Relaxed structures: Pnma PtSi(100) on 4H SiC(0001)A

3 cells of PtSi(100) on 8 of SiC(0001)A, with [001] along [11-20]; the film is strained by +3.6% and −1.6% in the plane and −0.8% along its normal. The learned potential PET-MAD placed the film on the substrate, for up to three pairs of terminations. DFT then relaxed up to 6 Å on each side of the interface, with the rest of the substrate held and the rest of the film rigid, and the same atoms of each slab alone.

The interface (80 C, 30 Pt and 110 Si atoms), relaxed in r2SCAN+rVV10:
220
Lattice="6.1479 0 0 0 10.6485 0 0 0 51.84" pbc="T T F"
Si 3.072 1.773 6.647
Si 6.146 7.097 6.647
C 1.63 0.942 7.575
C 4.512 0.941 7.573
C 3.071 3.441 7.57
C 1.438 6.265 7.573
C 4.704 6.266 7.575
C 6.145 8.765 7.57
C 6.144 3.549 7.708
C 3.07 8.873 7.708
Si 6.145 -0.001 7.919
Si 3.071 5.324 7.919
Si 1.448 2.712 8.265
Si 4.692 2.71 8.267
Si 6.145 5.225 8.267
Si 1.619 8.034 8.267
Si 4.522 8.036 8.265
Si 3.071 10.549 8.267
C 6.147 -0.001 9.974
C 3.073 5.324 9.974
C 3.073 0.009 10.146
C 1.545 2.656 10.144
C 4.6 2.656 10.144
C 6.147 5.333 10.146
C 1.526 7.98 10.144
C 4.619 7.981 10.144
Si 3.073 1.773 10.745
Si 6.147 1.761 10.711
Si 1.548 4.443 10.712
Si 4.598 4.443 10.711
Si -0.001 7.098 10.745
Si 3.073 7.085 10.711
Si 1.524 9.767 10.711
Si 4.622 9.767 10.712
C 0 1.775 12.614
C 3.074 1.775 12.614
C 1.537 4.437 12.614
C 4.611 4.437 12.614
C 0 7.099 12.614
C 3.074 7.099 12.614
C 1.537 9.761 12.614
C 4.611 9.761 12.614
Si 0 0 13.237
Si 3.074 0 13.237
Si 1.537 2.662 13.237
Si 4.611 2.662 13.237
Si 0 5.324 13.237
Si 3.074 5.324 13.237
Si 1.537 7.986 13.237
Si 4.611 7.986 13.237
C 0 0 15.123
C 3.074 0 15.123
C 1.537 2.662 15.123
C 4.611 2.662 15.123
C 0 5.324 15.123
C 3.074 5.324 15.123
C 1.537 7.986 15.123
C 4.611 7.986 15.123
Si 1.537 0.887 15.753
Si 4.611 0.887 15.753
Si 0 3.549 15.753
Si 3.074 3.549 15.753
Si 1.537 6.212 15.753
Si 4.611 6.212 15.753
Si 0 8.874 15.753
Si 3.074 8.874 15.753
C 1.537 0.887 17.645
C 4.611 0.887 17.645
C 0 3.549 17.645
C 3.074 3.549 17.645
C 1.537 6.212 17.645
C 4.611 6.212 17.645
C 0 8.874 17.645
C 3.074 8.874 17.645
Si 0 0 18.268
Si 3.074 0 18.268
Si 1.537 2.662 18.268
Si 4.611 2.662 18.268
Si 0 5.324 18.268
Si 3.074 5.324 18.268
Si 1.537 7.986 18.268
Si 4.611 7.986 18.268
C 0 0 20.154
C 3.074 0 20.154
C 1.537 2.662 20.154
C 4.611 2.662 20.154
C 0 5.324 20.154
C 3.074 5.324 20.154
C 1.537 7.986 20.154
C 4.611 7.986 20.154
Si 0 1.775 20.785
Si 3.074 1.775 20.785
Si 1.537 4.437 20.785
Si 4.611 4.437 20.785
Si 0 7.099 20.785
Si 3.074 7.099 20.785
Si 1.537 9.761 20.785
Si 4.611 9.761 20.785
C 0 1.775 22.677
C 3.074 1.775 22.677
C 1.537 4.437 22.677
C 4.611 4.437 22.677
C 0 7.099 22.677
C 3.074 7.099 22.677
C 1.537 9.761 22.677
C 4.611 9.761 22.677
Si 0 0 23.3
Si 3.074 0 23.3
Si 1.537 2.662 23.3
Si 4.611 2.662 23.3
Si 0 5.324 23.3
Si 3.074 5.324 23.3
Si 1.537 7.986 23.3
Si 4.611 7.986 23.3
C 0 0 25.186
C 3.074 0 25.186
C 1.537 2.662 25.186
C 4.611 2.662 25.186
C 0 5.324 25.186
C 3.074 5.324 25.186
C 1.537 7.986 25.186
C 4.611 7.986 25.186
Si 1.537 0.901 25.785
Si 4.614 0.873 25.834
Si 3.077 3.549 25.796
Si 6.143 3.552 25.819
Si 1.538 6.208 25.825
Si 4.617 6.22 25.823
Si 0.002 8.868 25.829
Si 3.064 8.872 25.825
C 1.543 0.947 27.627
C 3.097 3.549 27.663
C 6.123 3.557 27.712
C 1.554 6.184 27.727
C 4.63 6.251 27.724
C 0.006 8.857 27.743
C 3.032 8.872 27.732
C 4.624 0.825 27.768
Si 3.003 0.008 28.326
Si 4.59 2.624 28.314
Si 1.551 2.723 28.3
Si 3.124 5.306 28.304
Si 0.1 10.627 28.329
Si 0 5.323 28.356
Si 1.523 7.937 28.391
Si 4.579 8.042 28.368
C 0.738 0.107 30.127
C 2.427 0.159 30.113
C 4.574 2.524 30.18
C 1.564 2.838 30.186
C 3.204 5.245 30.165
C 6.14 5.284 30.267
C 1.5 7.801 30.319
C 4.529 8.016 30.254
Si 0.096 1.786 30.634
Si 2.947 1.785 30.918
Si 4.667 4.284 30.906
Si 1.621 4.566 30.877
Si 3.076 6.917 30.944
Si 6.014 7.023 30.905
Si 1.665 9.462 31.109
Si 4.56 9.072 31.832
Si 0.065 1.997 32.804
Pt 2.424 5.531 33.147
Pt 4.964 7.056 33.119
Pt 2.457 1.919 33.348
Pt 4.894 3.951 33.306
Pt 2.506 9.062 33.32
Pt 4.835 0.15 33.41
Si 1.021 7.27 33.909
Si 1.051 0.082 34.135
Si 1.081 3.864 34.095
Si 4.208 2.024 34.989
Si 4.145 5.562 34.981
Si 4.238 9.044 35.058
Pt 5.645 7.297 35.947
Pt 5.604 3.777 36.023
Pt 1.887 5.533 36.024
Pt 5.636 0.207 36.071
Pt 1.918 1.995 36.085
Pt 1.913 9.077 36.059
Si 3.26 0.207 37.012
Si 3.257 3.776 37.002
Si 3.272 7.288 36.997
Si 0.185 1.992 37.769
Si 0.185 5.541 37.769
Si 0.185 9.091 37.769
Pt 4.94 0.204 38.749
Pt 4.94 3.754 38.749
Pt 4.94 7.303 38.749
Pt 2.533 1.983 38.804
Pt 2.533 5.533 38.804
Pt 2.533 9.082 38.804
Si 1.141 0.2 39.781
Si 1.141 3.749 39.781
Si 1.141 7.299 39.781
Si 4.169 1.978 40.604
Si 4.169 5.527 40.604
Si 4.169 9.077 40.604
Pt 5.573 0.199 41.478
Pt 5.573 3.748 41.478
Pt 5.573 7.298 41.478
Pt 1.839 1.971 41.563
Pt 1.839 5.521 41.563
Pt 1.839 9.07 41.563
Si 3.239 0.199 42.674
Si 3.239 3.748 42.674
Si 3.239 7.298 42.674
Si 0.206 1.982 43.412
Si 0.206 5.532 43.412
Si 0.206 9.081 43.412
Pt 5.06 0.207 44.276
Pt 5.06 3.757 44.276
Pt 5.06 7.306 44.276
Pt 2.493 1.982 44.389
Pt 2.493 5.531 44.389
Pt 2.493 9.081 44.389
Si 1.141 0.205 45.229
Si 1.141 3.755 45.229
Si 1.141 7.305 45.229

The strained slab of Pnma PtSi(100) alone (30 Pt and 30 Si atoms), relaxed in r2SCAN+rVV10:
60
Lattice="6.1479 0 0 0 10.6485 0 0 0 25.92" pbc="T T F"
Si 0.208 1.985 6.469
Si 0.208 5.535 6.469
Si 0.208 9.084 6.469
Pt 4.997 0.21 7.32
Pt 4.997 3.76 7.32
Pt 4.998 7.309 7.32
Pt 2.401 1.985 7.492
Pt 2.401 5.534 7.492
Pt 2.401 9.084 7.492
Si 1.121 0.21 8.325
Si 1.121 3.76 8.325
Si 1.121 7.31 8.325
Si 4.274 1.99 9.042
Si 4.274 5.539 9.042
Si 4.274 9.089 9.042
Pt 5.688 0.22 10.174
Pt 5.688 3.769 10.174
Pt 5.688 7.319 10.174
Pt 1.931 1.994 10.281
Pt 1.931 5.544 10.281
Pt 1.931 9.093 10.281
Si 3.333 0.216 11.124
Si 3.333 3.766 11.124
Si 3.333 7.315 11.124
Si 0.198 1.991 11.951
Si 0.198 5.541 11.951
Si 0.198 9.09 11.951
Pt 4.952 0.204 12.931
Pt 4.952 3.753 12.931
Pt 4.952 7.303 12.931
Pt 2.546 1.983 12.986
Pt 2.546 5.532 12.986
Pt 2.546 9.082 12.986
Si 1.153 0.199 13.963
Si 1.153 3.749 13.963
Si 1.153 7.298 13.963
Si 4.181 1.977 14.786
Si 4.181 5.527 14.786
Si 4.181 9.076 14.786
Pt 5.585 0.198 15.661
Pt 1.851 1.971 15.745
Pt 5.585 3.748 15.661
Pt 1.851 5.52 15.745
Pt 5.585 7.297 15.661
Pt 1.851 9.07 15.745
Si 3.252 0.199 16.856
Si 3.252 3.748 16.856
Si 3.252 7.298 16.856
Si 0.218 1.982 17.594
Si 0.218 5.531 17.594
Si 0.218 9.081 17.594
Pt 5.072 0.207 18.458
Pt 5.072 3.756 18.458
Pt 5.072 7.306 18.458
Pt 2.506 1.981 18.571
Pt 2.506 5.531 18.571
Pt 2.506 9.08 18.571
Si 1.154 0.205 19.411
Si 1.154 3.755 19.411
Si 1.154 7.304 19.411

The interface (80 C, 30 Pt and 110 Si atoms), relaxed in r2SCAN+rVV10:
220
Lattice="6.1479 0 0 0 10.6485 0 0 0 51.2" pbc="T T F"
C 1.532 0.915 6.61
C 0.015 3.538 6.621
C 3.045 3.537 6.616
C 4.606 6.239 6.61
C 3.089 8.862 6.621
C 6.119 8.861 6.616
Si 1.531 2.664 7.041
Si 4.605 7.988 7.041
Si 4.603 2.845 7.116
Si 3.245 5.225 7.125
Si 5.977 5.233 7.118
Si 1.529 8.169 7.116
Si 0.171 10.549 7.125
Si 2.903 10.557 7.118
C 3.09 0.01 9.026
C 6.129 0.01 9.027
C 4.609 2.639 9.026
C 1.536 2.662 9.032
C 0.016 5.335 9.026
C 3.055 5.334 9.027
C 1.535 7.963 9.026
C 4.61 7.986 9.032
Si 0.011 1.781 9.633
Si 3.061 1.78 9.633
Si 1.536 4.423 9.632
Si 4.611 4.435 9.635
Si 3.085 7.105 9.633
Si 6.134 7.105 9.633
Si 4.61 9.747 9.632
Si 1.537 9.759 9.635
C 0 1.775 11.529
C 3.074 1.775 11.529
C 1.537 4.437 11.529
C 4.611 4.437 11.529
C 0 7.099 11.529
C 3.074 7.099 11.529
C 1.537 9.761 11.529
C 4.611 9.761 11.529
Si 0 0 12.152
Si 3.074 0 12.152
Si 1.537 2.662 12.152
Si 4.611 2.662 12.152
Si 0 5.324 12.152
Si 3.074 5.324 12.152
Si 1.537 7.986 12.152
Si 4.611 7.986 12.152
C 0 0 14.038
C 3.074 0 14.038
C 1.537 2.662 14.038
C 4.611 2.662 14.038
C 0 5.324 14.038
C 3.074 5.324 14.038
C 1.537 7.986 14.038
C 4.611 7.986 14.038
Si 1.537 0.887 14.668
Si 4.611 0.887 14.668
Si 0 3.549 14.668
Si 3.074 3.549 14.668
Si 1.537 6.212 14.668
Si 4.611 6.212 14.668
Si 0 8.874 14.668
Si 3.074 8.874 14.668
C 1.537 0.887 16.56
C 4.611 0.887 16.56
C 0 3.549 16.56
C 3.074 3.549 16.56
C 1.537 6.212 16.56
C 4.611 6.212 16.56
C 0 8.874 16.56
C 3.074 8.874 16.56
Si 0 0 17.183
Si 3.074 0 17.183
Si 1.537 2.662 17.183
Si 4.611 2.662 17.183
Si 0 5.324 17.183
Si 3.074 5.324 17.183
Si 1.537 7.986 17.183
Si 4.611 7.986 17.183
C 0 0 19.069
C 3.074 0 19.069
C 1.537 2.662 19.069
C 4.611 2.662 19.069
C 0 5.324 19.069
C 3.074 5.324 19.069
C 1.537 7.986 19.069
C 4.611 7.986 19.069
Si 0 1.775 19.7
Si 3.074 1.775 19.7
Si 1.537 4.437 19.7
Si 4.611 4.437 19.7
Si 0 7.099 19.7
Si 3.074 7.099 19.7
Si 1.537 9.761 19.7
Si 4.611 9.761 19.7
C 0 1.775 21.592
C 3.074 1.775 21.592
C 1.537 4.437 21.592
C 4.611 4.437 21.592
C 0 7.099 21.592
C 3.074 7.099 21.592
C 1.537 9.761 21.592
C 4.611 9.761 21.592
Si 0 0 22.215
Si 3.074 0 22.215
Si 1.537 2.662 22.215
Si 4.611 2.662 22.215
Si 0 5.324 22.215
Si 3.074 5.324 22.215
Si 1.537 7.986 22.215
Si 4.611 7.986 22.215
C 0 0 24.1
C 3.074 0 24.1
C 1.537 2.662 24.1
C 4.611 2.662 24.1
C 0 5.324 24.1
C 3.074 5.324 24.1
C 1.537 7.986 24.1
C 4.611 7.986 24.1
Si 1.537 0.887 24.731
Si 4.611 0.887 24.731
Si 0 3.549 24.731
Si 3.074 3.549 24.731
Si 1.537 6.212 24.731
Si 4.611 6.212 24.731
Si 0 8.874 24.731
Si 3.074 8.874 24.731
C 1.55 0.9 26.613
C 4.612 0.873 26.605
C 3.056 3.548 26.632
C 6.142 3.543 26.634
C 1.545 6.213 26.644
C 4.61 6.201 26.64
C 0.006 8.868 26.617
C 3.063 8.878 26.627
Si 0.022 0.004 27.201
Si 3.071 0.006 27.249
Si 4.589 2.643 27.212
Si 4.605 7.991 27.215
Si 1.527 2.659 27.281
Si 0.013 5.318 27.257
Si 3.069 5.309 27.286
Si 1.536 7.99 27.275
C 0.049 0.01 29.049
C 4.564 2.615 29.062
C 0.03 5.313 29.147
C 4.594 8.005 29.077
C 3.071 0.009 29.155
C 1.502 2.647 29.216
C 3.078 5.29 29.218
C 1.533 7.987 29.209
Si 4.647 9.789 29.644
Si 6.078 1.751 29.723
Si 4.657 4.37 29.706
Si 6.105 7.097 29.715
Si 3.056 1.769 29.836
Si 3.096 7.094 29.773
Si 1.54 9.784 29.848
Si 1.527 4.406 29.928
C 5.639 1.697 31.645
C 3.371 7.092 31.6
Si 5.318 3.623 31.812
Si 5.322 10.444 31.756
Si 5.403 7.08 31.937
Pt 3.433 1.811 32.291
Pt 1.5 10.056 32.284
Pt 1.49 4.029 32.434
Pt 3.962 5.338 32.8
Pt 3.95 8.815 32.814
Si 0.965 1.691 32.881
Pt 1.697 7.078 32.903
Si 0.11 5.42 33.73
Si 0.125 8.79 33.736
Si 3.185 0.057 34.178
Si 3.2 3.566 34.283
Si 3.268 7.156 34.701
Pt 0.902 0.269 35.059
Pt 4.462 1.778 35.223
Pt 0.922 3.556 35.338
Pt 4.649 5.318 35.52
Pt 0.886 7.196 35.544
Pt 4.622 9.063 35.502
Si 2.268 1.802 36.379
Si 2.218 5.293 36.447
Si 2.188 9.118 36.405
Si 5.315 0.057 37.182
Si 5.315 3.607 37.182
Si 5.315 7.156 37.182
Pt 1.515 0.048 38.217
Pt 3.921 1.819 38.162
Pt 1.515 3.598 38.217
Pt 3.921 5.368 38.162
Pt 1.515 7.147 38.217
Pt 3.921 8.918 38.162
Si 0.122 1.814 39.194
Si 0.122 5.364 39.194
Si 0.122 8.913 39.194
Si 3.15 0.043 40.018
Si 3.15 3.592 40.018
Si 3.15 7.142 40.018
Pt 4.554 1.813 40.892
Pt 4.554 5.363 40.892
Pt 4.554 8.912 40.892
Pt 0.821 0.037 40.977
Pt 0.821 3.586 40.977
Pt 0.821 7.136 40.977
Si 2.221 1.814 42.087
Si 2.221 5.363 42.087
Si 2.221 8.913 42.087
Si 5.335 0.047 42.826
Si 5.335 3.597 42.826
Si 5.335 7.146 42.826
Pt 4.042 1.822 43.69
Pt 4.042 5.372 43.69
Pt 4.042 8.921 43.69
Pt 1.475 0.047 43.802
Pt 1.475 3.597 43.802
Pt 1.475 7.146 43.802
Si 0.123 1.82 44.642
Si 0.123 5.37 44.642
Si 0.123 8.919 44.642

The interface (80 C, 30 Pt and 110 Si atoms), relaxed in r2SCAN+rVV10:
220
Lattice="6.1479 0 0 0 10.6485 0 0 0 51.2" pbc="T T F"
C 0.018 0.01 6.613
C 3.049 0.013 6.618
C 1.536 2.64 6.621
C 3.092 5.334 6.613
C 6.123 5.337 6.618
C 4.61 7.965 6.621
Si 1.532 0.888 7.049
Si 4.606 6.213 7.049
Si 4.608 0.702 7.122
Si 0.149 3.639 7.119
Si 2.921 3.638 7.118
Si 1.534 6.026 7.122
Si 3.223 8.963 7.119
Si 5.995 8.962 7.118
C 1.536 0.887 9.037
C 4.61 0.903 9.031
C 3.088 3.54 9.03
C 6.132 3.542 9.031
C 1.536 6.227 9.031
C 4.61 6.211 9.037
C 0.014 8.864 9.03
C 3.058 8.866 9.031
Si 0.014 0.008 9.615
Si 3.058 0.009 9.616
Si 1.536 2.645 9.616
Si 4.611 2.661 9.624
Si 3.088 5.332 9.615
Si 6.132 5.333 9.616
Si 1.537 7.986 9.624
Si 4.61 7.969 9.616
C 0 0 11.515
C 3.074 0 11.515
C 1.537 2.662 11.515
C 4.611 2.662 11.515
C 0 5.324 11.515
C 3.074 5.324 11.515
C 1.537 7.986 11.515
C 4.611 7.986 11.515
Si 0 1.775 12.146
Si 3.074 1.775 12.146
Si 1.537 4.437 12.146
Si 4.611 4.437 12.146
Si 0 7.099 12.146
Si 3.074 7.099 12.146
Si 1.537 9.761 12.146
Si 4.611 9.761 12.146
C 0 1.775 14.038
C 3.074 1.775 14.038
C 1.537 4.437 14.038
C 4.611 4.437 14.038
C 0 7.099 14.038
C 3.074 7.099 14.038
C 1.537 9.761 14.038
C 4.611 9.761 14.038
Si 0 0 14.661
Si 3.074 0 14.661
Si 1.537 2.662 14.661
Si 4.611 2.662 14.661
Si 0 5.324 14.661
Si 3.074 5.324 14.661
Si 1.537 7.986 14.661
Si 4.611 7.986 14.661
C 0 0 16.546
C 3.074 0 16.546
C 1.537 2.662 16.546
C 4.611 2.662 16.546
C 0 5.324 16.546
C 3.074 5.324 16.546
C 1.537 7.986 16.546
C 4.611 7.986 16.546
Si 1.537 0.887 17.177
Si 4.611 0.887 17.177
Si 0 3.549 17.177
Si 3.074 3.549 17.177
Si 1.537 6.212 17.177
Si 4.611 6.212 17.177
Si 0 8.874 17.177
Si 3.074 8.874 17.177
C 1.537 0.887 19.069
C 4.611 0.887 19.069
C 0 3.549 19.069
C 3.074 3.549 19.069
C 1.537 6.212 19.069
C 4.611 6.212 19.069
C 0 8.874 19.069
C 3.074 8.874 19.069
Si 0 0 19.692
Si 3.074 0 19.692
Si 1.537 2.662 19.692
Si 4.611 2.662 19.692
Si 0 5.324 19.692
Si 3.074 5.324 19.692
Si 1.537 7.986 19.692
Si 4.611 7.986 19.692
C 0 0 21.578
C 3.074 0 21.578
C 1.537 2.662 21.578
C 4.611 2.662 21.578
C 0 5.324 21.578
C 3.074 5.324 21.578
C 1.537 7.986 21.578
C 4.611 7.986 21.578
Si 0 1.775 22.208
Si 3.074 1.775 22.208
Si 1.537 4.437 22.208
Si 4.611 4.437 22.208
Si 0 7.099 22.208
Si 3.074 7.099 22.208
Si 1.537 9.761 22.208
Si 4.611 9.761 22.208
C 0 1.775 24.1
C 3.074 1.775 24.1
C 1.537 4.437 24.1
C 4.611 4.437 24.1
C 0 7.099 24.1
C 3.074 7.099 24.1
C 1.537 9.761 24.1
C 4.611 9.761 24.1
Si 0 0 24.723
Si 3.074 0 24.723
Si 1.537 2.662 24.723
Si 4.611 2.662 24.723
Si 0 5.324 24.723
Si 3.074 5.324 24.723
Si 1.537 7.986 24.723
Si 4.611 7.986 24.723
C 3.075 -0.001 26.623
C 1.529 2.651 26.629
C 4.615 2.662 26.618
C 0.012 5.314 26.607
C 3.076 5.334 26.602
C 1.514 7.983 26.607
C 4.61 7.993 26.6
C 0.005 10.641 26.627
Si 4.626 0.882 27.248
Si 3.069 3.556 27.21
Si 1.533 6.217 27.246
Si 4.633 6.217 27.2
Si 3.053 8.855 27.207
Si 1.534 0.872 27.279
Si 0 3.553 27.269
Si 6.137 8.872 27.274
C 4.644 0.879 29.147
C 3.059 3.572 29.08
C 4.665 6.222 29.054
C 3.03 8.827 29.065
C 1.546 0.853 29.218
C 6.145 3.551 29.211
C 1.537 6.219 29.159
C 6.116 8.86 29.216
Si 3.115 5.356 29.647
Si 4.569 2.663 29.715
Si 4.544 7.963 29.724
Si 3.125 10.582 29.704
Si 1.562 2.658 29.77
Si 1.52 7.981 29.839
Si 0.006 5.347 29.856
Si 6.142 10.619 29.929
C 1.838 2.656 31.599
C 4.107 7.913 31.647
Si 3.784 6.01 31.759
Si 3.782 9.838 31.809
Si 3.866 2.643 31.935
Pt 6.112 5.621 32.294
Pt 1.896 8.02 32.295
Pt 6.104 10.244 32.431
Pt 2.425 0.901 32.802
Pt 2.415 4.377 32.818
Pt 0.164 2.64 32.902
Si 5.576 7.907 32.889
Si 4.723 0.984 33.728
Si 4.737 4.347 33.734
Si 1.652 6.264 34.183
Si 1.665 9.771 34.279
Si 1.734 2.71 34.701
Pt 5.517 6.468 35.071
Pt 2.93 7.988 35.222
Pt 5.534 9.753 35.327
Pt 3.114 0.869 35.518
Pt 5.499 2.748 35.542
Pt 3.089 4.614 35.503
Si 0.682 0.844 36.443
Si 0.655 4.668 36.405
Si 0.737 8.009 36.378
Si 3.781 2.712 37.18
Si 3.781 6.262 37.18
Si 3.781 9.811 37.18
Pt 2.387 0.924 38.161
Pt 6.129 2.704 38.216
Pt 2.387 4.474 38.161
Pt 6.129 6.253 38.216
Pt 2.387 8.024 38.161
Pt 6.129 9.803 38.216
Si 4.736 0.92 39.193
Si 4.736 4.47 39.193
Si 4.736 8.019 39.193
Si 1.616 2.698 40.016
Si 1.616 6.247 40.016
Si 1.616 9.797 40.016
Pt 3.02 0.919 40.89
Pt 3.02 4.469 40.89
Pt 3.02 8.018 40.89
Pt 5.434 2.692 40.975
Pt 5.434 6.241 40.975
Pt 5.434 9.791 40.975
Si 0.687 0.919 42.085
Si 0.687 4.469 42.085
Si 0.687 8.018 42.085
Si 3.801 2.703 42.824
Si 3.801 6.252 42.824
Si 3.801 9.802 42.824
Pt 2.508 0.928 43.688
Pt 2.508 4.477 43.688
Pt 2.508 8.027 43.688
Pt 6.089 2.702 43.801
Pt 6.089 6.252 43.801
Pt 6.089 9.801 43.801
Si 4.737 0.926 44.641
Si 4.737 4.476 44.641
Si 4.737 8.025 44.641
